Relaxed structures from a DFT study of atomic H adsorbed on Al-terminated RuAl(100) precovered with 7.4 Al per nm²

They can include metastable forms and reference structures, such as a clean host or a free molecule. Learned potentials proposed many of the starting structures, and made any amorphous part.

A slab (Al56HRu36), relaxed in rev-vdW-DF2 with the first 48 atoms held:
93
Lattice="10.7907 0 0 -4.1503 9.9606 0 0 0 25" pbc="T T F"
Al 0 0 6
Al 4.15 0.83 6
Al 8.3 1.66 6
Al 1.66 2.49 6
Al 5.81 3.32 6
Al -0.83 4.15 6
Al 3.32 4.98 6
Al 7.471 5.81 6
Al 0.83 6.64 6
Al 4.98 7.471 6
Al -1.66 8.3 6
Al 2.49 9.131 6
Ru 2.075 0.415 7.496
Ru 6.225 1.245 7.496
Ru -0.415 2.075 7.496
Ru 3.735 2.905 7.496
Ru 7.886 3.735 7.496
Ru 1.245 4.565 7.496
Ru 5.395 5.395 7.496
Ru -1.245 6.225 7.496
Ru 2.905 7.056 7.496
Ru 7.055 7.886 7.496
Ru 0.415 8.716 7.496
Ru 4.565 9.546 7.496
Al 0 0 8.993
Al 4.15 0.83 8.993
Al 8.3 1.66 8.993
Al 1.66 2.49 8.993
Al 5.81 3.32 8.993
Al -0.83 4.15 8.993
Al 3.32 4.98 8.993
Al 7.471 5.81 8.993
Al 0.83 6.64 8.993
Al 4.98 7.471 8.993
Al -1.66 8.3 8.993
Al 2.49 9.131 8.993
Ru 2.075 0.415 10.489
Ru 6.225 1.245 10.489
Ru -0.415 2.075 10.489
Ru 3.735 2.905 10.489
Ru 7.886 3.735 10.489
Ru 1.245 4.565 10.489
Ru 5.395 5.395 10.489
Ru -1.245 6.225 10.489
Ru 2.905 7.056 10.489
Ru 7.055 7.886 10.489
Ru 0.415 8.716 10.489
Ru 4.565 9.546 10.489
Al 4.146 0.844 11.967
Al 8.305 1.66 11.96
Al 1.67 2.496 11.992
Al 5.792 3.325 11.972
Al -0.814 4.153 11.956
Al 3.314 4.968 11.986
Al 7.465 5.824 11.978
Al 0.831 6.617 11.967
Al 4.985 7.471 11.971
Al -1.672 8.294 11.969
Al 2.496 9.133 11.956
Al -4.146 9.957 11.976
Ru 2.071 0.393 13.523
Ru 6.24 1.27 13.495
Ru -0.419 2.084 13.516
Ru 7.881 3.732 13.474
Ru 5.407 5.393 13.531
Ru -1.24 6.214 13.517
Ru 2.887 7.039 13.504
Ru 0.407 8.702 13.46
Ru 4.572 9.57 13.496
Ru 3.736 2.914 13.585
Ru 1.236 4.56 13.617
Ru 7.068 7.891 13.557
Al 2.481 9.138 14.739
Al 4.178 0.788 14.754
Al -0.908 4.133 14.773
Al 4.955 7.493 14.755
Al -0.021 0.056 14.864
Al 8.314 1.688 14.871
Al 1.64 2.425 14.877
Al 5.883 3.338 14.869
Al 3.339 5.003 14.873
Al 7.504 5.787 14.867
Al 0.802 6.69 14.868
Al -1.628 8.248 14.862
H 1.216 4.551 15.296
Al 6.215 1.15 16.648
Al 3.864 2.782 16.623
Al 6.913 7.959 16.636
Al 2.219 0.327 16.668
Al 5.319 5.52 16.669
Al 2.933 7.181 16.653
Al 0.513 8.781 16.697
Al 4.459 9.497 16.659

A slab (Al56HRu36), relaxed in rev-vdW-DF2 with the first 48 atoms held:
93
Lattice="10.7907 0 0 -4.1503 9.9606 0 0 0 25" pbc="T T F"
Al 0 0 6
Al 4.15 0.83 6
Al 8.3 1.66 6
Al 1.66 2.49 6
Al 5.81 3.32 6
Al -0.83 4.15 6
Al 3.32 4.98 6
Al 7.471 5.81 6
Al 0.83 6.64 6
Al 4.98 7.471 6
Al -1.66 8.3 6
Al 2.49 9.131 6
Ru 2.075 0.415 7.496
Ru 6.225 1.245 7.496
Ru -0.415 2.075 7.496
Ru 3.735 2.905 7.496
Ru 7.886 3.735 7.496
Ru 1.245 4.565 7.496
Ru 5.395 5.395 7.496
Ru -1.245 6.225 7.496
Ru 2.905 7.056 7.496
Ru 7.055 7.886 7.496
Ru 0.415 8.716 7.496
Ru 4.565 9.546 7.496
Al 0 0 8.993
Al 4.15 0.83 8.993
Al 8.3 1.66 8.993
Al 1.66 2.49 8.993
Al 5.81 3.32 8.993
Al -0.83 4.15 8.993
Al 3.32 4.98 8.993
Al 7.471 5.81 8.993
Al 0.83 6.64 8.993
Al 4.98 7.471 8.993
Al -1.66 8.3 8.993
Al 2.49 9.131 8.993
Ru 2.075 0.415 10.489
Ru 6.225 1.245 10.489
Ru -0.415 2.075 10.489
Ru 3.735 2.905 10.489
Ru 7.886 3.735 10.489
Ru 1.245 4.565 10.489
Ru 5.395 5.395 10.489
Ru -1.245 6.225 10.489
Ru 2.905 7.056 10.489
Ru 7.055 7.886 10.489
Ru 0.415 8.716 10.489
Ru 4.565 9.546 10.489
Al -0.847 4.151 11.947
Al 0.004 0.009 11.968
Al 4.146 0.833 11.962
Al 8.303 1.667 11.965
Al 1.668 2.479 11.973
Al 5.802 3.344 11.993
Al 3.344 4.977 11.992
Al 7.437 5.819 12
Al 0.836 6.64 11.957
Al 4.987 7.445 11.996
Al -1.664 8.301 11.967
Al 2.501 9.121 11.956
Ru 2.074 0.405 13.532
Ru 6.252 1.25 13.476
Ru -0.429 2.094 13.489
Ru 3.728 2.897 13.532
Ru 7.882 3.754 13.529
Ru 1.214 4.566 13.475
Ru -1.242 6.22 13.498
Ru 2.902 7.032 13.52
Ru 7.065 7.925 13.523
Ru 0.417 8.691 13.482
Ru 4.583 9.554 13.511
Ru 5.389 5.371 13.724
Al 4.189 0.801 14.742
Al 2.494 9.129 14.741
Al 1.608 2.512 14.832
Al -0.837 4.149 14.782
Al 4.989 7.504 14.832
Al -1.621 8.254 14.848
Al -0.013 0.092 14.858
Al 8.32 1.692 14.856
Al 5.856 3.246 14.889
Al 3.173 4.937 14.871
Al 7.527 5.869 14.876
Al 0.806 6.614 14.853
Al 2.202 0.391 16.607
Al 3.75 2.762 16.594
Al 2.876 7.151 16.618
Al 6.233 1.107 16.682
Al 4.985 5.306 16.707
Al 7.043 8.175 16.736
Al 0.529 8.76 16.667
Al 4.501 9.499 16.663
H 5.958 5.421 17.973

A slab (Al56HRu36), relaxed in rev-vdW-DF2 with the first 48 atoms held:
93
Lattice="10.7907 0 0 -4.1503 9.9606 0 0 0 25" pbc="T T F"
Al 0 0 6
Al 4.15 0.83 6
Al 8.3 1.66 6
Al 1.66 2.49 6
Al 5.81 3.32 6
Al -0.83 4.15 6
Al 3.32 4.98 6
Al 7.471 5.81 6
Al 0.83 6.64 6
Al 4.98 7.471 6
Al -1.66 8.3 6
Al 2.49 9.131 6
Ru 2.075 0.415 7.496
Ru 6.225 1.245 7.496
Ru -0.415 2.075 7.496
Ru 3.735 2.905 7.496
Ru 7.886 3.735 7.496
Ru 1.245 4.565 7.496
Ru 5.395 5.395 7.496
Ru -1.245 6.225 7.496
Ru 2.905 7.056 7.496
Ru 7.055 7.886 7.496
Ru 0.415 8.716 7.496
Ru 4.565 9.546 7.496
Al 0 0 8.993
Al 4.15 0.83 8.993
Al 8.3 1.66 8.993
Al 1.66 2.49 8.993
Al 5.81 3.32 8.993
Al -0.83 4.15 8.993
Al 3.32 4.98 8.993
Al 7.471 5.81 8.993
Al 0.83 6.64 8.993
Al 4.98 7.471 8.993
Al -1.66 8.3 8.993
Al 2.49 9.131 8.993
Ru 2.075 0.415 10.489
Ru 6.225 1.245 10.489
Ru -0.415 2.075 10.489
Ru 3.735 2.905 10.489
Ru 7.886 3.735 10.489
Ru 1.245 4.565 10.489
Ru 5.395 5.395 10.489
Ru -1.245 6.225 10.489
Ru 2.905 7.056 10.489
Ru 7.055 7.886 10.489
Ru 0.415 8.716 10.489
Ru 4.565 9.546 10.489
Al -0.847 4.168 11.933
Al 4.141 0.831 11.966
Al 8.303 1.66 11.954
Al 1.679 2.476 11.97
Al 5.801 3.335 11.978
Al 3.337 4.975 11.978
Al 7.444 5.835 12.007
Al 0.823 6.641 11.959
Al 5.003 7.459 11.998
Al -1.679 8.299 11.99
Al 2.501 9.12 11.952
Al -4.136 9.945 11.986
Ru 6.251 1.239 13.468
Ru -0.424 2.114 13.456
Ru 3.735 2.905 13.541
Ru 7.894 3.746 13.49
Ru 1.206 4.566 13.464
Ru -1.253 6.214 13.529
Ru 2.897 7.034 13.5
Ru 0.417 8.689 13.483
Ru 4.582 9.56 13.511
Ru 2.079 0.411 13.558
Ru 5.388 5.375 13.633
Ru 7.075 7.901 13.647
Al 2.497 9.118 14.75
Al -0.033 0.165 14.846
Al 4.202 0.801 14.754
Al 8.32 1.706 14.836
Al 1.615 2.528 14.834
Al 5.88 3.258 14.828
Al -0.837 4.143 14.785
Al 3.18 4.958 14.836
Al 4.954 7.492 14.811
Al 7.515 5.768 14.935
Al 0.816 6.612 14.857
Al -1.593 8.252 14.886
Al 5.231 5.35 16.5
Al 2.223 0.411 16.63
Al 3.855 2.819 16.611
Al 6.99 8.255 16.636
Al 6.243 1.125 16.658
H 7.009 5.704 16.7
Al 2.935 7.129 16.693
Al 0.546 8.768 16.686
Al 4.487 9.537 16.673

A slab (Al56HRu36), relaxed in rev-vdW-DF2 with the first 48 atoms held:
93
Lattice="10.7907 0 0 -4.1503 9.9606 0 0 0 25" pbc="T T F"
Al 0 0 6
Al 4.15 0.83 6
Al 8.3 1.66 6
Al 1.66 2.49 6
Al 5.81 3.32 6
Al -0.83 4.15 6
Al 3.32 4.98 6
Al 7.471 5.81 6
Al 0.83 6.64 6
Al 4.98 7.471 6
Al -1.66 8.3 6
Al 2.49 9.131 6
Ru 2.075 0.415 7.496
Ru 6.225 1.245 7.496
Ru -0.415 2.075 7.496
Ru 3.735 2.905 7.496
Ru 7.886 3.735 7.496
Ru 1.245 4.565 7.496
Ru 5.395 5.395 7.496
Ru -1.245 6.225 7.496
Ru 2.905 7.056 7.496
Ru 7.055 7.886 7.496
Ru 0.415 8.716 7.496
Ru 4.565 9.546 7.496
Al 0 0 8.993
Al 4.15 0.83 8.993
Al 8.3 1.66 8.993
Al 1.66 2.49 8.993
Al 5.81 3.32 8.993
Al -0.83 4.15 8.993
Al 3.32 4.98 8.993
Al 7.471 5.81 8.993
Al 0.83 6.64 8.993
Al 4.98 7.471 8.993
Al -1.66 8.3 8.993
Al 2.49 9.131 8.993
Ru 2.075 0.415 10.489
Ru 6.225 1.245 10.489
Ru -0.415 2.075 10.489
Ru 3.735 2.905 10.489
Ru 7.886 3.735 10.489
Ru 1.245 4.565 10.489
Ru 5.395 5.395 10.489
Ru -1.245 6.225 10.489
Ru 2.905 7.056 10.489
Ru 7.055 7.886 10.489
Ru 0.415 8.716 10.489
Ru 4.565 9.546 10.489
Al 0.004 0.003 11.973
Al 4.151 0.822 11.969
Al 8.303 1.664 11.964
Al 1.66 2.483 11.98
Al 5.811 3.325 11.973
Al -0.833 4.146 11.954
Al 3.322 4.992 11.974
Al 7.464 5.808 11.98
Al 0.835 6.647 11.97
Al 4.973 7.468 11.969
Al -1.65 8.306 11.974
Al 2.484 9.121 11.974
Ru 2.064 0.414 13.541
Ru 6.246 1.259 13.506
Ru -0.425 2.081 13.513
Ru 3.734 2.928 13.506
Ru 7.895 3.729 13.513
Ru 1.228 4.565 13.503
Ru 5.399 5.385 13.541
Ru -1.239 6.209 13.503
Ru 7.077 7.893 13.506
Ru 4.57 9.57 13.506
Ru 2.886 7.031 13.558
Ru 0.4 8.689 13.558
Al 4.163 0.869 14.724
Al 5.011 7.497 14.724
Al -0.834 4.145 14.79
Al 2.496 9.139 14.766
Al -0.011 0.042 14.857
Al 8.316 1.684 14.89
Al 1.631 2.521 14.857
Al 5.853 3.326 14.857
Al 3.268 4.941 14.856
Al 7.511 5.795 14.857
Al 0.797 6.591 14.88
Al -1.676 8.237 14.856
Al 2.199 0.392 16.613
Al 5.327 5.501 16.613
Al 3.08 7.11 16.551
Al 0.398 8.898 16.552
Al 6.199 1.136 16.692
Al 3.836 2.762 16.661
H 1.139 7.105 16.741
Al 6.885 7.923 16.66
Al 4.474 9.479 16.692

A slab (Al56HRu36), relaxed in rev-vdW-DF2 with the first 48 atoms held:
93
Lattice="10.7907 0 0 -4.1503 9.9606 0 0 0 25" pbc="T T F"
Al 0 0 6
Al 4.15 0.83 6
Al 8.3 1.66 6
Al 1.66 2.49 6
Al 5.81 3.32 6
Al -0.83 4.15 6
Al 3.32 4.98 6
Al 7.471 5.81 6
Al 0.83 6.64 6
Al 4.98 7.471 6
Al -1.66 8.3 6
Al 2.49 9.131 6
Ru 2.075 0.415 7.496
Ru 6.225 1.245 7.496
Ru -0.415 2.075 7.496
Ru 3.735 2.905 7.496
Ru 7.886 3.735 7.496
Ru 1.245 4.565 7.496
Ru 5.395 5.395 7.496
Ru -1.245 6.225 7.496
Ru 2.905 7.056 7.496
Ru 7.055 7.886 7.496
Ru 0.415 8.716 7.496
Ru 4.565 9.546 7.496
Al 0 0 8.993
Al 4.15 0.83 8.993
Al 8.3 1.66 8.993
Al 1.66 2.49 8.993
Al 5.81 3.32 8.993
Al -0.83 4.15 8.993
Al 3.32 4.98 8.993
Al 7.471 5.81 8.993
Al 0.83 6.64 8.993
Al 4.98 7.471 8.993
Al -1.66 8.3 8.993
Al 2.49 9.131 8.993
Ru 2.075 0.415 10.489
Ru 6.225 1.245 10.489
Ru -0.415 2.075 10.489
Ru 3.735 2.905 10.489
Ru 7.886 3.735 10.489
Ru 1.245 4.565 10.489
Ru 5.395 5.395 10.489
Ru -1.245 6.225 10.489
Ru 2.905 7.056 10.489
Ru 7.055 7.886 10.489
Ru 0.415 8.716 10.489
Ru 4.565 9.546 10.489
Al -0.852 4.164 11.932
Al 4.145 0.834 11.968
Al 8.297 1.666 11.956
Al 1.68 2.477 11.971
Al 5.803 3.335 11.986
Al 3.338 4.972 11.98
Al 7.443 5.829 12.006
Al 0.824 6.641 11.956
Al 5 7.457 11.993
Al -1.677 8.301 11.986
Al 2.499 9.125 11.952
Al -4.136 9.947 11.98
Ru 2.076 0.414 13.548
Ru 6.251 1.247 13.484
Ru -0.429 2.114 13.459
Ru 3.737 2.905 13.549
Ru 7.894 3.744 13.514
Ru 1.203 4.562 13.458
Ru -1.25 6.214 13.512
Ru 2.893 7.033 13.497
Ru 0.423 8.692 13.484
Ru 4.581 9.566 13.496
Ru 5.386 5.374 13.639
Ru 7.071 7.902 13.638
Al -0.033 0.154 14.838
Al 4.196 0.799 14.76
Al 1.61 2.523 14.836
Al -0.832 4.152 14.788
Al 3.164 4.951 14.838
Al 4.939 7.498 14.791
Al 2.506 9.121 14.751
Al 8.323 1.69 14.852
Al 5.881 3.268 14.864
Al 7.519 5.779 14.916
Al 0.81 6.607 14.851
Al -1.584 8.256 14.861
Al 5.163 5.348 16.532
Al 7.012 8.111 16.527
Al 2.209 0.374 16.622
Al 3.822 2.796 16.623
Al 6.239 1.109 16.679
H 7.044 6.113 16.721
Al 2.929 7.118 16.68
Al 0.546 8.754 16.677
Al 4.517 9.498 16.682

A slab (Al56Ru36), relaxed in rev-vdW-DF2 with the first 48 atoms held:
92
Lattice="10.7907 0 0 -4.1503 9.9606 0 0 0 25" pbc="T T F"
Al 0 0 6
Al 4.15 0.83 6
Al 8.3 1.66 6
Al 1.66 2.49 6
Al 5.81 3.32 6
Al -0.83 4.15 6
Al 3.32 4.98 6
Al 7.471 5.81 6
Al 0.83 6.64 6
Al 4.98 7.471 6
Al -1.66 8.3 6
Al 2.49 9.131 6
Ru 2.075 0.415 7.496
Ru 6.225 1.245 7.496
Ru -0.415 2.075 7.496
Ru 3.735 2.905 7.496
Ru 7.886 3.735 7.496
Ru 1.245 4.565 7.496
Ru 5.395 5.395 7.496
Ru -1.245 6.225 7.496
Ru 2.905 7.056 7.496
Ru 7.055 7.886 7.496
Ru 0.415 8.716 7.496
Ru 4.565 9.546 7.496
Al 0 0 8.993
Al 4.15 0.83 8.993
Al 8.3 1.66 8.993
Al 1.66 2.49 8.993
Al 5.81 3.32 8.993
Al -0.83 4.15 8.993
Al 3.32 4.98 8.993
Al 7.471 5.81 8.993
Al 0.83 6.64 8.993
Al 4.98 7.471 8.993
Al -1.66 8.3 8.993
Al 2.49 9.131 8.993
Ru 2.075 0.415 10.489
Ru 6.225 1.245 10.489
Ru -0.415 2.075 10.489
Ru 3.735 2.905 10.489
Ru 7.886 3.735 10.489
Ru 1.245 4.565 10.489
Ru 5.395 5.395 10.489
Ru -1.245 6.225 10.489
Ru 2.905 7.056 10.489
Ru 7.055 7.886 10.489
Ru 0.415 8.716 10.489
Ru 4.565 9.546 10.489
Al 4.143 0.835 11.973
Al 8.306 1.668 11.962
Al 1.673 2.481 11.988
Al 5.802 3.33 11.979
Al -0.83 4.15 11.955
Al 3.328 4.971 11.979
Al 7.458 5.818 11.987
Al 0.825 6.633 11.962
Al 4.987 7.466 11.973
Al -1.672 8.304 11.979
Al 2.49 9.13 11.957
Al -4.138 9.958 11.979
Ru 6.246 1.263 13.489
Ru -0.418 2.087 13.508
Ru 7.897 3.739 13.509
Ru 1.233 4.563 13.507
Ru -1.244 6.214 13.509
Ru 2.884 7.037 13.491
Ru 0.406 8.689 13.491
Ru 4.574 9.571 13.491
Ru 2.069 0.408 13.56
Ru 3.739 2.913 13.559
Ru 5.392 5.387 13.559
Ru 7.061 7.891 13.56
Al 2.489 9.132 14.74
Al 4.19 0.804 14.757
Al -0.829 4.15 14.79
Al 4.942 7.495 14.756
Al -0.024 0.058 14.868
Al 8.317 1.687 14.87
Al 1.627 2.513 14.877
Al 5.874 3.321 14.868
Al 3.257 4.98 14.867
Al 7.501 5.79 14.878
Al 0.812 6.613 14.871
Al -1.637 8.241 14.87
Al 2.225 0.351 16.638
Al 3.852 2.791 16.638
Al 5.275 5.507 16.643
Al 6.904 7.954 16.641
Al 6.218 1.133 16.662
Al 2.914 7.167 16.657
Al 0.513 8.765 16.661
Al 4.468 9.496 16.657
